Relaxed structures: Pnma LaBO3(101) on C2/c BiVO4(010)

1 cell of LaBO3(101) on 2 of BiVO4(010), with [010] along [101]; the film is strained by +1.4% and +0.2% in the plane and −0.5% along its normal. The learned potential PET-MAD placed the film on the substrate, for up to three pairs of terminations. DFT then relaxed up to 6 Å on each side of the interface, with the rest of the substrate held and the rest of the film rigid, and the same atoms of each slab alone.

The interface (16 B, 16 Bi, 16 La, 112 O and 16 V atoms), relaxed in r2SCAN+rVV10:
176
Lattice="0.0016 5.1177 0 -10.2208 0 0 0 0 56" pbc="T T F"
O -8.204 1.145 7.333
O -3.094 1.145 7.333
O -9.704 3.979 7.338
O -4.593 3.979 7.338
V -8.945 0.001 8.275
V -3.835 0.001 8.275
Bi -6.38 2.563 8.309
Bi -1.269 2.563 8.309
O -5.145 0.831 9.181
O -0.035 0.831 9.181
O -7.614 4.291 9.162
O -2.504 4.291 9.162
O -7.636 1.801 10.121
O -2.525 1.801 10.121
O -5.131 3.321 10.114
O -0.02 3.321 10.114
V -8.942 2.558 11.016
V -3.831 2.558 11.016
Bi -6.384 5.117 11.018
Bi -1.274 5.117 11.018
O -9.627 1.327 11.962
O -4.517 1.327 11.962
O -8.261 3.794 11.956
O -3.151 3.794 11.956
O -7.1 1.288 13.064
O -1.99 1.288 13.064
O -5.674 3.829 13.064
O -0.564 3.829 13.064
Bi -8.943 0 13.981
Bi -3.833 0 13.981
V -6.387 2.559 13.986
V -1.277 2.559 13.986
O -5.11 1.835 14.902
O 0 1.835 14.902
O -7.664 3.282 14.902
O -2.554 3.282 14.902
O -7.665 0.724 15.94
O -2.555 0.724 15.94
O -5.109 4.394 15.94
O 0.001 4.394 15.94
V -6.388 0 16.857
V -1.278 0 16.857
Bi -8.942 2.559 16.862
Bi -3.832 2.559 16.862
O -5.675 1.271 17.778
O -0.565 1.271 17.778
O -7.099 3.847 17.778
O -1.989 3.847 17.778
O -8.23 1.271 18.846
O -3.12 1.271 18.846
O -9.655 3.847 18.846
O -4.544 3.847 18.846
V -8.943 0 19.768
V -3.833 0 19.768
Bi -6.387 2.559 19.763
Bi -1.277 2.559 19.763
O -5.11 0.724 20.684
O 0.001 0.724 20.684
O -7.665 4.394 20.684
O -2.554 4.394 20.684
O -7.665 1.835 21.723
O -2.555 1.835 21.723
O -5.109 3.282 21.723
O 0.001 3.282 21.723
Bi -6.388 0 22.644
Bi -1.278 0 22.644
V -8.942 2.559 22.639
V -3.832 2.559 22.639
O -9.655 1.288 23.561
O -4.545 1.288 23.561
O -8.229 3.83 23.561
O -3.119 3.83 23.561
O -7.094 1.351 24.603
O -0.571 3.804 24.629
O -1.96 1.286 24.68
O -5.683 3.867 24.669
Bi -8.963 5.116 25.534
V -6.383 2.566 25.562
V -1.26 2.555 25.575
Bi -3.856 5.089 25.611
O -5.108 1.834 26.417
O -10.202 1.817 26.518
O -7.695 3.307 26.505
O -2.506 3.267 26.512
O -7.729 0.815 27.349
O -5.123 4.428 27.443
O -10.101 4.35 27.487
O -2.565 0.666 27.74
V -6.434 0.058 28.262
Bi -8.898 2.567 28.27
V -1.195 4.968 28.509
Bi -3.641 2.488 28.575
O -5.864 1.338 29.197
O -7.165 3.966 29.215
O -1.703 3.548 29.381
O -0.505 0.916 29.527
O -3.585 1.434 30.597
O -4.078 4.148 30.587
B -4.346 0.322 30.988
La -6.149 2.896 31.26
O -8.368 1.813 31.442
O -5.375 0.518 31.88
La -2.085 2.957 31.895
O -8.122 4.107 31.939
B -8.882 2.969 31.953
O -1.474 0.403 32.493
O -10.091 2.974 32.63
La -9.375 0.421 33.381
B -2.529 0.41 33.368
O -5.849 3.021 33.616
O -3.116 4.34 33.739
O -3.084 1.601 33.773
La -5.423 0.426 34.31
B -7.068 3.024 34.261
O -7.675 1.824 34.537
O -7.591 4.195 34.745
O -0.421 4.374 35.42
O -0.41 1.635 35.454
La -2.585 2.993 35.798
B -0.96 0.444 35.858
O -4.937 1.807 36.274
O -4.879 4.174 36.309
O -2.124 0.443 36.598
La -8.861 3.002 36.593
B -5.499 2.998 36.669
O -8.258 0.453 37.295
O -6.575 2.996 37.517
B -9.335 0.44 38.142
La -5.971 0.435 38.222
O -2.49 3.006 38.211
O -9.902 1.628 38.539
O -9.945 4.377 38.499
B -3.656 2.996 38.931
La -2.017 0.434 39.018
O -4.232 1.811 39.326
O -4.192 4.182 39.374
O -7.204 1.629 40.204
O -7.248 4.377 40.163
La -9.423 3.004 40.514
B -7.784 0.447 40.602
O -1.544 1.807 40.995
O -1.486 4.174 41.031
O -8.952 0.443 41.32
La -5.468 3.002 41.314
B -2.105 2.998 41.39
O -4.865 0.453 42.016
O -3.181 2.996 42.238
B -5.941 0.44 42.864
La -2.578 0.435 42.943
O -9.317 3.006 42.933
O -6.551 4.377 43.221
O -6.509 1.628 43.26
La -8.882 0.439 43.72
B -0.263 2.996 43.653
O -0.807 1.802 44.064
O -0.806 4.182 44.093
O -3.794 1.628 44.905
O -3.815 4.37 44.882
La -5.997 3.009 45.198
B -4.355 0.443 45.286
O -8.338 1.82 45.729
O -8.332 4.186 45.732
O -5.576 0.445 45.949
B -8.92 3.004 46.131
La -2.105 3.006 46.232
O -1.356 0.448 47.044
O -9.963 3.006 47.012
La -9.226 0.447 47.586
O -5.849 3.001 47.616
B -2.599 0.45 47.659
O -3.257 1.625 47.895
O -3.272 4.394 47.859
La -5.425 0.453 48.229
B -7.044 3.008 48.351
O -7.558 1.786 48.68
O -7.548 4.234 48.678

The strained slab of Pnma LaBO3(101) alone (16 B, 16 La and 48 O atoms), relaxed in r2SCAN+rVV10:
80
Lattice="0.0016 5.1177 0 -10.2208 0 0 0 0 32" pbc="T T F"
O -3.884 1.66 7.078
O -3.886 4.332 7.077
B -4.396 0.438 7.405
La -6.018 2.995 7.522
O -8.181 1.823 7.855
O -8.172 4.169 7.88
O -5.596 0.441 8.127
B -8.841 2.995 8.093
La -2.218 2.997 8.182
O -10.088 2.994 8.698
O -1.488 0.437 8.751
La -9.338 0.442 9.522
B -2.531 0.439 9.636
O -5.861 2.998 9.818
O -3.109 1.624 10.038
O -3.114 4.374 10.035
B -7.085 2.999 10.475
La -5.443 0.436 10.564
O -7.647 1.811 10.847
O -7.632 4.189 10.868
O -0.414 1.638 11.678
O -0.422 4.371 11.665
B -0.961 0.445 12.085
La -2.569 3.002 12.054
O -4.943 1.812 12.509
O -4.885 4.179 12.544
O -2.13 0.449 12.833
La -8.867 3.008 12.827
B -5.504 3.004 12.904
O -8.264 0.459 13.53
O -6.58 3.002 13.751
B -9.34 0.446 14.377
O -2.495 3.012 14.446
La -5.977 0.441 14.457
O -9.951 4.383 14.734
O -9.908 1.633 14.774
B -3.662 3.002 15.166
La -2.023 0.44 15.253
O -4.238 1.817 15.561
O -4.198 4.187 15.609
O -7.209 1.634 16.439
O -7.254 4.382 16.397
La -9.429 3.01 16.749
B -7.789 0.453 16.837
O -1.55 1.812 17.23
O -1.491 4.179 17.266
La -5.474 3.008 17.549
O -8.958 0.449 17.555
B -2.111 3.004 17.625
O -4.87 0.459 18.251
O -3.187 3.002 18.473
B -5.947 0.446 19.099
La -2.583 0.441 19.178
O -9.323 3.012 19.168
O -6.515 1.633 19.495
O -6.557 4.383 19.455
B -0.269 3.002 19.887
La -8.887 0.445 19.955
O -0.812 1.808 20.299
O -0.811 4.187 20.328
O -3.8 1.633 21.14
O -3.821 4.376 21.116
La -6.003 3.015 21.433
B -4.36 0.448 21.521
O -8.344 1.826 21.964
O -8.338 4.191 21.967
O -5.581 0.451 22.184
B -8.926 3.009 22.366
La -2.111 3.012 22.467
O -9.969 3.012 23.246
O -1.362 0.454 23.279
La -9.232 0.453 23.821
B -2.604 0.456 23.894
O -5.855 3.007 23.851
O -3.262 1.631 24.13
O -3.278 4.399 24.094
La -5.431 0.458 24.463
B -7.05 3.013 24.586
O -7.564 1.792 24.915
O -7.554 4.24 24.913

The interface (16 B, 16 Bi, 16 La, 112 O and 16 V atoms), relaxed in r2SCAN+rVV10:
176
Lattice="0.0016 5.1177 0 -10.2208 0 0 0 0 56" pbc="T T F"
O -7.815 1.825 7.215
O -2.704 1.825 7.215
O -10.098 3.327 7.244
O -4.987 3.327 7.244
V -8.946 2.559 8.17
V -3.836 2.559 8.17
Bi -6.378 5.098 8.202
Bi -1.267 5.098 8.202
O -9.769 1.229 9.056
O -4.659 1.229 9.056
O -8.11 3.873 9.068
O -3 3.873 9.068
O -7.146 1.259 10.013
O -2.036 1.259 10.013
O -5.629 3.86 10.014
O -0.518 3.86 10.014
Bi -8.941 0.001 10.916
Bi -3.83 0.001 10.916
V -6.391 2.558 10.912
V -1.28 2.558 10.912
O -5.153 1.871 11.853
O -0.042 1.871 11.853
O -7.624 3.245 11.858
O -2.513 3.245 11.858
O -7.665 0.724 12.944
O -2.555 0.724 12.944
O -5.109 4.394 12.944
O 0.001 4.394 12.944
V -6.388 0 13.861
V -1.278 0 13.861
Bi -8.942 2.559 13.866
Bi -3.832 2.559 13.866
O -5.675 1.271 14.782
O -0.565 1.271 14.782
O -7.099 3.847 14.782
O -1.989 3.847 14.782
O -8.23 1.271 15.85
O -3.12 1.271 15.85
O -9.655 3.847 15.85
O -4.544 3.847 15.85
V -8.943 0 16.772
V -3.833 0 16.772
Bi -6.387 2.559 16.767
Bi -1.277 2.559 16.767
O -5.11 0.724 17.688
O 0.001 0.724 17.688
O -7.665 4.394 17.688
O -2.554 4.394 17.688
O -7.665 1.835 18.727
O -2.555 1.835 18.727
O -5.109 3.282 18.727
O 0.001 3.282 18.727
Bi -6.388 0 19.648
Bi -1.278 0 19.648
V -8.942 2.559 19.643
V -3.832 2.559 19.643
O -9.655 1.288 20.564
O -4.545 1.288 20.564
O -8.229 3.83 20.564
O -3.119 3.83 20.564
O -7.1 1.288 21.632
O -1.99 1.288 21.632
O -5.674 3.829 21.632
O -0.564 3.829 21.632
Bi -8.943 0 22.549
Bi -3.833 0 22.549
V -6.387 2.559 22.554
V -1.277 2.559 22.554
O -5.11 1.835 23.47
O 0 1.835 23.47
O -7.664 3.282 23.47
O -2.554 3.282 23.47
O -2.497 0.722 24.517
O -5.135 4.404 24.516
O -7.577 0.67 24.601
O -0.009 4.391 24.554
Bi -3.787 2.585 25.424
V -1.269 0.018 25.485
Bi -9.013 2.599 25.502
V -6.351 5.081 25.516
O -5.608 1.274 26.43
O -0.551 1.294 26.419
O -7.19 3.809 26.408
O -2.093 3.937 26.385
O -4.764 3.867 27.133
O -9.739 3.902 27.306
O -8.131 1.351 27.484
O -3.006 1.4 27.47
V -3.969 0.013 28.053
Bi -6.435 2.573 28.213
V -8.963 5.099 28.274
Bi -1.335 2.415 28.507
O -5.122 0.696 29.082
O -3.034 4.264 29.104
O -7.896 4.293 29.249
O -10.15 0.701 29.294
O -2.019 1.796 30.542
B -2.422 2.904 31.298
O -1.753 4.077 31.287
La -4.043 0.308 31.361
O -6.259 1.511 31.666
O -6.079 4.281 31.826
B -6.809 0.312 32.004
La -0.002 0.329 31.974
O -3.577 2.766 32.018
O -9.568 2.848 32.522
O -7.995 0.25 32.719
B -0.368 2.879 33.444
La -7.223 2.887 33.461
O -3.712 0.273 33.71
O -1.021 1.703 33.771
O -0.825 4.063 33.959
B -4.925 0.296 34.365
La -3.282 2.877 34.45
O -5.479 1.502 34.714
O -5.491 4.24 34.779
O -8.499 1.71 35.517
O -8.454 4.088 35.596
La -0.408 0.338 35.908
B -9.02 2.899 35.976
O -2.722 1.507 36.425
O -2.779 4.257 36.389
La -6.704 0.335 36.708
O -10.187 2.894 36.713
B -3.342 0.331 36.784
O -6.099 2.904 37.41
O -4.418 0.329 37.631
O -0.333 0.34 38.326
B -7.176 2.891 38.257
La -3.813 2.886 38.337
O -7.788 1.71 38.614
O -7.744 4.079 38.654
B -1.5 0.329 39.046
La -10.08 2.885 39.133
O -2.074 4.262 39.441
O -2.035 1.515 39.489
O -5.091 1.71 40.277
O -5.045 4.079 40.319
La -7.266 0.338 40.629
B -5.625 2.898 40.717
O -9.55 1.507 41.146
O -9.606 4.257 41.11
La -3.311 0.335 41.429
O -6.793 2.894 41.435
B -10.169 0.331 41.505
O -2.706 2.904 42.131
O -1.024 0.329 42.353
O -7.16 0.34 43.048
B -3.783 2.891 42.979
La -0.419 2.886 43.058
O -4.395 1.71 43.336
O -4.351 4.079 43.375
B -8.327 0.329 43.767
La -6.723 2.89 43.835
O -8.87 1.515 44.208
O -8.869 4.253 44.179
O -1.658 1.703 44.997
O -1.635 4.078 45.02
La -3.84 0.342 45.313
B -2.196 2.893 45.401
O -6.175 1.519 45.847
O -6.18 4.271 45.844
O -3.417 2.896 46.064
B -6.763 0.337 46.246
La -10.169 0.339 46.347
O -7.806 0.34 47.127
O -9.418 2.899 47.159
O -3.693 0.334 47.731
La -7.068 2.898 47.701
B -0.44 2.901 47.774
O -1.115 1.727 47.974
O -1.098 4.076 48.01
La -3.267 2.903 48.344
B -4.887 0.341 48.466
O -5.391 1.567 48.793
O -5.4 4.237 48.795
